Relaxed crystal structures

PrBr2Cl (P21/m), relaxed in r2SCAN+rVV10:
{"group": "P2_1/m", "cell": {"a": 7.547, "b": 4.383, "c": 7.723, "beta": 116.66}, "sites": [["Pr", "2e", 0.1638, 0.25, 0.3321], ["Br", "2e", 0.1263, 0.25, 0.9111], ["Br", "2e", 0.5725, 0.25, 0.7066], ["Cl", "2e", 0.8169, 0.25, 0.4114]]}

InBrCl2 (C2/m), relaxed in r2SCAN+rVV10:
{"group": "C2/m", "cell": {"a": 6.421, "b": 11.498, "c": 6.347, "beta": 108.01}, "sites": [["In", "4g", 0, 0.1667, 0], ["Br", "4i", 0.2345, 0, 0.2598], ["Cl", "8j", 0.2527, 0.179, 0.7623]]}

InBrCl2 (Fddd), relaxed in r2SCAN+rVV10:
{"group": "Fddd", "origin": 2, "cell": {"a": 7.436, "b": 10.44, "c": 23.012}, "sites": [["In", "16g", 0.125, 0.125, 0.7084], ["Br", "16e", 0.8744, 0.125, 0.125], ["Cl", "32h", 0.628, 0.3675, 0.035]]}

InBrCl2 (P42/mnm), relaxed in r2SCAN+rVV10:
{"group": "P4_2/mnm", "cell": {"a": 6.076, "c": 11.411}, "sites": [["In", "4e", 0, 0, 0.3287], ["Br", "4f", 0.2894, 0.2894, 0], ["Cl", "8j", 0.2999, 0.2999, 0.3329]]}

GaBrCl2 (Fddd), relaxed in r2SCAN+rVV10:
{"group": "Fddd", "origin": 2, "cell": {"a": 7.154, "b": 9.898, "c": 21.653}, "sites": [["Ga", "16g", 0.125, 0.125, 0.7095], ["Br", "16e", 0.8664, 0.125, 0.125], ["Cl", "32h", 0.6304, 0.3649, 0.0343]]}

InBrCl2 (Cccm), relaxed in r2SCAN+rVV10:
{"group": "Cccm", "cell": {"a": 7.469, "b": 10.406, "c": 23.008}, "sites": [["In", "8k", 0.25, 0.25, 0.0834], ["In", "8i", 0, 0, 0.1667], ["Br", "8g", 0.2485, 0, 0.25], ["Br", "8l", 0.0019, 0.2603, 0], ["Cl", "16m", 0.2562, 0.4932, 0.0896], ["Cl", "16m", 0.496, 0.2565, 0.16]]}

CdBrCl (Pnma), relaxed in r2SCAN+rVV10:
{"group": "Pbnm", "cell": {"a": 6.105, "b": 13.174, "c": 3.937}, "sites": [["Cd", "4c", -0.0016, 0.8683, 0.25], ["Br", "4c", 0.2551, 0.0438, 0.25], ["Cl", "4c", 0.7679, 0.2081, 0.25]]}

InBrCl2 (C2/c), relaxed in r2SCAN+rVV10:
{"group": "C2/c", "cell": {"a": 7.469, "b": 10.768, "c": 11.683, "beta": 106.94}, "sites": [["In", "8f", 0.5831, 0.8768, 0.4163], ["Br", "8f", 0.5799, 0.6292, 0.4226], ["Cl", "8f", 0.27, 0.8778, 0.2544], ["Cl", "8f", 0.5839, 0.1126, 0.4231]]}
